Relaxed structures: AgCd2CCl

The Ag and Cd atoms of AgCd2CCl were arranged in different patterns on the sites that they share. All patterns used one cell of 10 atoms with 6 of these sites, and the atoms and the lattice relaxed.

AgCd2CCl (Pmm2), P4mm order, relaxed in r2SCAN:
{"group": "Pmm2", "cell": {"a": 4.574, "b": 4.574, "c": 4.428}, "sites": [["Ag", "1c", 0.5, 0, 0.2358], ["C", "1c", 0.5, 0, 0.7315], ["Cd", "1a", 0, 0, 0.7155], ["Cd", "1d", 0.5, 0.5, 0.7152], ["Cl", "1b", 0, 0.5, 0.1552]]}

AgCd2CCl (started in Pmm2), P4mm order, relaxed in PBE (doubtful: it relaxed to a cell whose proportions differ from the given one's by over 8%):
{"group": "Pm", "cell": {"a": 4.425, "b": 4.639, "c": 4.639, "beta": 90.01}, "sites": [["Ag", "1b", 0.2429, 0.5, 0.5001], ["C", "1b", 0.7379, 0.5, 0.4999], ["Cd", "1a", 0.7162, 0, 0.5], ["Cd", "1b", 0.7157, 0.5, 0], ["Cl", "1a", 0.1404, 0, 0.0001]]}

AgCd2CCl (Pmm2), P4mm order, relaxed in r2SCAN+D3(BJ)-ATM:
{"group": "Pmm2", "cell": {"a": 4.551, "b": 4.551, "c": 4.413}, "sites": [["Ag", "1d", 0.5, 0.5, 0.2338], ["C", "1d", 0.5, 0.5, 0.7301], ["Cd", "1b", 0, 0.5, 0.7143], ["Cd", "1c", 0.5, 0, 0.7139], ["Cl", "1a", 0, 0, 0.161]]}

AgCd2CCl (Pmm2), Pmm2 order, relaxed in r2SCAN:
{"group": "Pmm2", "cell": {"a": 4.436, "b": 4.559, "c": 4.558}, "sites": [["Ag", "1b", 0, 0.5, 0.7107], ["C", "1d", 0.5, 0.5, 0.7109], ["Cd", "1c", 0.5, 0, 0.7108], ["Cd", "1d", 0.5, 0.5, 0.2108], ["Cl", "1a", 0, 0, 0.2108]]}

AgCd2CCl (Pmm2), Pmm2 order, relaxed in PBE:
{"group": "Pmm2", "cell": {"a": 4.436, "b": 4.613, "c": 4.613}, "sites": [["Ag", "1b", 0, 0.5, 0.7107], ["C", "1d", 0.5, 0.5, 0.7109], ["Cd", "1c", 0.5, 0, 0.7108], ["Cd", "1d", 0.5, 0.5, 0.2108], ["Cl", "1a", 0, 0, 0.2108]]}

AgCd2CCl (Pmm2), Pmm2 order, relaxed in r2SCAN+D3(BJ)-ATM:
{"group": "Pmm2", "cell": {"a": 4.419, "b": 4.539, "c": 4.539}, "sites": [["Ag", "1a", 0, 0, 0.7107], ["C", "1c", 0.5, 0, 0.7109], ["Cd", "1c", 0.5, 0, 0.2108], ["Cd", "1d", 0.5, 0.5, 0.7108], ["Cl", "1b", 0, 0.5, 0.2108]]}

AgCd2CCl (Imma), Ima2 order, relaxed in PBE:
{"group": "Imma", "cell": {"a": 6.488, "b": 9.081, "c": 6.443}, "sites": [["Ag", "4c", 0.25, 0.25, 0.25], ["C", "4e", 0, 0.25, 0.9887], ["Cd", "4a", 0, 0, 0], ["Cd", "4d", 0.25, 0.25, 0.75], ["Cl", "4b", 0, 0, 0.5]]}

AgCd2CCl (Imma), Ima2 order, relaxed in r2SCAN+D3(BJ)-ATM:
{"group": "Imma", "cell": {"a": 6.42, "b": 8.951, "c": 6.373}, "sites": [["Ag", "4d", 0.25, 0.25, 0.75], ["C", "4e", 0, 0.25, 0.4881], ["Cd", "4b", 0, 0, 0.5], ["Cd", "4c", 0.25, 0.25, 0.25], ["Cl", "4a", 0, 0, 0]]}
